Relaxed structures: Na2HgCl4

In Na2HgCl4, every Hg atom was replaced by Mg, Zn or Cd. Each began in the structure of Na2HgCl4, and the atoms and the lattice relaxed within its symmetry.

Na2HgCl4 (Cmmm), relaxed in r2SCAN+D3(BJ) (our DFT code):
{"group": "Cmmm", "cell": {"a": 7.817, "b": 11.117, "c": 3.928}, "sites": [["Cl", "4g", 0.2374, 0.5, 0], ["Cl", "4j", 0, 0.2596, 0.5], ["Hg", "2c", 0, 0.5, 0.5], ["Na", "4e", 0.25, 0.25, 0]]}

Na2HgCl4 (Cmmm), relaxed in WC (SIESTA):
{"group": "Cmmm", "cell": {"a": 8.018, "b": 11.287, "c": 3.935}, "sites": [["Cl", "4g", 0.2293, 0.5, 0], ["Cl", "4j", 0, 0.263, 0.5], ["Hg", "2c", 0, 0.5, 0.5], ["Na", "4e", 0.25, 0.25, 0]]}

Na2MgCl4 (Cmmm), relaxed in WC (SIESTA):
{"group": "Cmmm", "cell": {"a": 8.119, "b": 11.181, "c": 3.78}, "sites": [["Cl", "4g", 0.2122, 0.5, 0], ["Cl", "4j", 0, 0.2753, 0.5], ["Mg", "2c", 0, 0.5, 0.5], ["Na", "4e", 0.25, 0.25, 0]]}

Na2ZnCl4 (Cmmm), relaxed in r2SCAN+D3(BJ) (our DFT code):
{"group": "Cmmm", "cell": {"a": 7.937, "b": 10.891, "c": 3.71}, "sites": [["Cl", "4g", 0.2134, 0.5, 0], ["Cl", "4j", 0, 0.2751, 0.5], ["Na", "4e", 0.25, 0.25, 0], ["Zn", "2c", 0, 0.5, 0.5]]}

Na2ZnCl4 (Cmmm), relaxed in WC (SIESTA):
{"group": "Cmmm", "cell": {"a": 8.172, "b": 11.088, "c": 3.713}, "sites": [["Cl", "4g", 0.2069, 0.5, 0], ["Cl", "4j", 0, 0.279, 0.5], ["Na", "4e", 0.25, 0.25, 0], ["Zn", "2c", 0, 0.5, 0.5]]}

Na2CdCl4 (Cmmm), relaxed in r2SCAN+D3(BJ) (our DFT code):
{"group": "Cmmm", "cell": {"a": 7.841, "b": 11.102, "c": 3.882}, "sites": [["Cd", "2c", 0, 0.5, 0.5], ["Cl", "4g", 0.231, 0.5, 0], ["Cl", "4j", 0, 0.2634, 0.5], ["Na", "4e", 0.25, 0.25, 0]]}

Na2CdCl4 (Cmmm), relaxed in WC (SIESTA):
{"group": "Cmmm", "cell": {"a": 8.057, "b": 11.26, "c": 3.89}, "sites": [["Cd", "2c", 0, 0.5, 0.5], ["Cl", "4g", 0.224, 0.5, 0], ["Cl", "4j", 0, 0.267, 0.5], ["Na", "4e", 0.25, 0.25, 0]]}
